Relaxed structures: P63/mmc CuS(0001) on Fm-3m Ag(111)

4 cells of CuS(0001) on 7 of Ag(111), with [2-1-10] along [2-31]; the film is strained by +1.7% and +1.7% in the plane and −0.7% along its normal. The learned potential PET-MAD placed the film on the substrate, for up to three pairs of terminations. DFT then relaxed up to 6 Å on each side of the interface, with the rest of the substrate held and the rest of the film rigid, and the same atoms of each slab alone.

The interface (35 Ag, 24 Cu and 24 S atoms), relaxed in r2SCAN+rVV10:
83
Lattice="-1.4434 7.5003 0 -5.7737 -5.0002 0 0 0 38.4" pbc="T T F"
Ag -5.772 -3.334 6.596
Ag -4.329 -0.834 6.596
Ag -1.442 -0.834 6.596
Ag -5.772 1.666 6.596
Ag -2.886 1.666 6.596
Ag -4.329 4.166 6.596
Ag -1.442 4.166 6.596
Ag -4.329 -2.504 8.954
Ag -5.773 -0.004 8.954
Ag -2.886 -0.004 8.954
Ag -4.329 2.496 8.954
Ag -1.442 2.496 8.954
Ag -2.886 4.996 8.954
Ag -1.442 7.497 8.954
Ag -5.774 -1.667 11.304
Ag -2.887 -1.667 11.304
Ag -4.33 0.833 11.304
Ag -1.443 0.833 11.304
Ag -5.774 3.333 11.304
Ag -2.887 3.333 11.304
Ag -1.443 5.834 11.304
Ag -5.771 1.676 13.627
Ag -5.764 -3.32 13.655
Ag -4.323 -0.843 13.654
Ag -1.456 -0.819 13.654
Ag -2.883 1.665 13.655
Ag -4.314 4.186 13.653
Ag -1.449 4.177 13.652
Ag -5.757 0.01 15.933
Ag -0.007 -0.005 15.938
Ag -4.338 2.521 15.935
Ag -4.333 -2.507 16.018
Ag -2.897 0.025 16.019
Ag -1.44 2.51 15.968
Ag -2.866 5.009 16.016
Cu -2.879 -1.663 18.284
Cu -5.704 -4.086 18.436
Cu -6.581 -0.388 18.433
Cu -3.574 1.997 18.434
S -4.378 -0.043 18.465
S -1.438 2.508 18.545
S -4.976 3.729 18.463
S -2.17 6.331 18.462
Cu -4.266 0.046 20.77
Cu -1.379 2.543 20.831
Cu -4.994 3.79 20.771
Cu -2.103 6.288 20.77
S -4.984 -2.039 21.439
S -2.106 0.455 21.439
S -5.714 1.709 21.434
S -2.829 4.213 21.439
S -4.999 -2.053 23.543
S -2.112 0.447 23.543
S -5.721 1.697 23.543
S -2.834 4.197 23.543
Cu -5.722 -4.136 24.214
Cu -2.835 -1.636 24.214
Cu -6.444 -0.386 24.214
Cu -3.557 2.114 24.214
S -5.723 -4.137 26.529
S -2.836 -1.637 26.529
S -6.445 -0.386 26.529
Cu -4.28 0.03 26.529
S -3.558 2.114 26.529
Cu -1.393 2.53 26.529
Cu -5.002 3.78 26.529
Cu -2.115 6.281 26.529
Cu -5.747 -4.129 28.832
Cu -2.86 -1.629 28.832
Cu -6.468 -0.379 28.832
Cu -3.581 2.121 28.832
S -5.021 -2.046 29.494
S -2.134 0.454 29.494
S -5.743 1.704 29.494
S -2.856 4.204 29.494
S -5.03 -2.076 31.679
S -2.143 0.424 31.679
S -5.752 1.674 31.679
S -2.865 4.174 31.679
Cu -4.31 0.009 31.836
Cu -1.423 2.51 31.836
Cu -5.032 3.76 31.836
Cu -2.145 6.26 31.836

The strained slab of P63/mmc CuS(0001) alone (24 Cu and 24 S atoms), relaxed in r2SCAN+rVV10:
48
Lattice="-1.4434 7.5003 0 -5.7737 -5.0002 0 0 0 26.88" pbc="T T F"
S -4.271 0.044 6.721
S -1.384 2.544 6.721
S -4.993 3.794 6.721
S -2.105 6.294 6.721
Cu -5.715 -4.125 6.758
Cu -2.828 -1.625 6.759
Cu -6.436 -0.375 6.759
Cu -3.55 2.125 6.758
Cu -4.266 0.049 8.992
Cu -1.379 2.549 8.992
Cu -4.988 3.799 8.992
Cu -2.101 6.299 8.992
S -4.987 -2.033 9.741
S -2.1 0.467 9.741
S -5.709 1.717 9.741
S -2.822 4.217 9.741
S -4.987 -2.033 11.838
S -2.1 0.467 11.838
S -5.708 1.717 11.838
S -2.822 4.217 11.838
Cu -5.709 -4.116 12.509
Cu -2.822 -1.616 12.509
Cu -6.431 -0.366 12.509
Cu -3.544 2.134 12.509
S -5.711 -4.117 14.824
S -2.824 -1.617 14.824
S -6.432 -0.367 14.824
Cu -4.268 0.05 14.824
S -3.545 2.133 14.824
Cu -1.381 2.55 14.824
Cu -4.989 3.8 14.824
Cu -2.102 6.3 14.824
Cu -5.734 -4.109 17.128
Cu -2.847 -1.609 17.128
Cu -6.456 -0.359 17.128
Cu -3.569 2.141 17.128
S -5.008 -2.026 17.789
S -2.122 0.474 17.789
S -5.73 1.724 17.789
S -2.843 4.224 17.789
S -5.018 -2.057 19.974
S -2.131 0.443 19.974
S -5.739 1.694 19.974
S -2.853 4.194 19.974
Cu -4.297 0.029 20.131
Cu -1.411 2.529 20.131
Cu -5.019 3.779 20.131
Cu -2.132 6.279 20.131

The interface (35 Ag, 24 Cu and 24 S atoms), relaxed in r2SCAN+rVV10:
83
Lattice="-1.4434 7.5003 0 -5.7737 -5.0002 0 0 0 40.32" pbc="T T F"
Ag -5.772 -3.334 7.433
Ag -4.329 -0.834 7.433
Ag -1.442 -0.834 7.433
Ag -5.772 1.666 7.433
Ag -2.886 1.666 7.433
Ag -4.329 4.166 7.433
Ag -1.442 4.166 7.433
Ag -4.329 -2.504 9.792
Ag -5.773 -0.004 9.792
Ag -2.886 -0.004 9.792
Ag -4.329 2.496 9.792
Ag -1.442 2.496 9.792
Ag -2.886 4.996 9.792
Ag -1.442 7.497 9.792
Ag -5.774 -1.667 12.142
Ag -2.887 -1.667 12.142
Ag -4.33 0.833 12.142
Ag -1.443 0.833 12.142
Ag -5.774 3.333 12.142
Ag -2.887 3.333 12.142
Ag -1.443 5.834 12.142
Ag -5.779 -3.338 14.492
Ag -4.333 -0.829 14.486
Ag -1.438 -0.819 14.468
Ag -5.779 1.669 14.514
Ag -2.873 1.676 14.497
Ag -4.328 4.162 14.454
Ag -1.421 4.161 14.488
Ag -2.882 5.013 16.74
Ag -4.311 -2.534 16.798
Ag -2.919 -0.012 16.817
Ag -4.307 2.51 16.826
Ag -5.768 0.023 16.893
Ag -0.039 0.004 16.896
Ag -1.426 2.535 16.912
Cu -4.965 -1.473 19.122
Cu -1.968 0.952 19.099
Cu -5.669 2.194 19.112
Cu -2.795 4.662 19.319
S -5.613 -3.592 19.681
S -2.772 -1.116 19.659
S -6.407 0.147 19.725
S -3.484 2.569 19.681
S -5.642 -3.603 21.847
S -2.762 -1.104 21.832
S -6.374 0.14 21.888
S -3.493 2.625 21.853
Cu -4.205 0.545 22.509
Cu -1.329 3.046 22.502
Cu -4.921 4.311 22.498
Cu -2.047 6.821 22.501
Cu -4.925 -1.55 24.826
S -4.203 0.534 24.826
Cu -2.038 0.95 24.826
Cu -5.646 2.2 24.826
S -1.316 3.034 24.826
S -4.925 4.284 24.826
Cu -2.76 4.7 24.826
S -2.038 6.784 24.826
Cu -4.203 0.534 27.141
Cu -1.316 3.034 27.141
Cu -4.925 4.284 27.141
Cu -2.038 6.784 27.141
S -5.647 -3.633 27.811
S -2.76 -1.133 27.811
S -6.369 0.117 27.811
S -3.482 2.617 27.811
S -5.64 -3.633 29.913
S -2.753 -1.133 29.913
S -6.361 0.117 29.913
S -3.475 2.617 29.913
Cu -4.919 -1.547 30.629
Cu -2.032 0.953 30.629
Cu -5.64 2.203 30.629
Cu -2.753 4.703 30.629
S -4.922 -1.559 32.899
Cu -4.2 0.525 32.892
S -2.035 0.941 32.899
S -5.644 2.191 32.899
Cu -1.314 3.025 32.892
Cu -4.922 4.275 32.892
S -2.757 4.691 32.899
Cu -2.035 6.775 32.892

The strained slab of P63/mmc CuS(0001) alone (24 Cu and 24 S atoms), relaxed in r2SCAN+rVV10:
48
Lattice="-1.4434 7.5003 0 -5.7737 -5.0002 0 0 0 26.88" pbc="T T F"
Cu -4.942 -1.518 6.724
Cu -2.054 0.982 6.724
Cu -5.663 2.232 6.724
Cu -2.777 4.732 6.724
S -5.663 -3.602 6.899
S -2.776 -1.102 6.899
S -6.385 0.148 6.9
S -3.498 2.648 6.899
S -5.663 -3.583 9.07
S -2.776 -1.083 9.07
S -6.385 0.167 9.071
S -3.498 2.667 9.071
Cu -4.223 0.584 9.77
Cu -1.335 3.082 9.77
Cu -4.943 4.334 9.77
Cu -2.057 6.834 9.77
Cu -4.919 -1.538 12.058
S -4.197 0.546 12.058
Cu -2.032 0.962 12.058
Cu -5.64 2.212 12.058
S -1.31 3.046 12.058
S -4.919 4.296 12.058
Cu -2.754 4.713 12.058
S -2.032 6.796 12.058
Cu -4.197 0.546 14.374
Cu -1.31 3.046 14.374
Cu -4.919 4.296 14.374
Cu -2.032 6.796 14.374
S -5.641 -3.621 15.043
S -2.754 -1.121 15.043
S -6.362 0.129 15.043
S -3.476 2.629 15.043
S -5.634 -3.621 17.146
S -2.747 -1.121 17.146
S -6.355 0.129 17.146
S -3.468 2.629 17.146
Cu -4.912 -1.535 17.862
Cu -2.026 0.965 17.862
Cu -5.634 2.215 17.862
Cu -2.747 4.715 17.862
S -4.916 -1.546 20.131
Cu -4.194 0.537 20.125
S -2.029 0.954 20.131
S -5.638 2.204 20.131
Cu -1.308 3.037 20.125
Cu -4.916 4.288 20.125
S -2.751 4.704 20.131
Cu -2.029 6.788 20.125
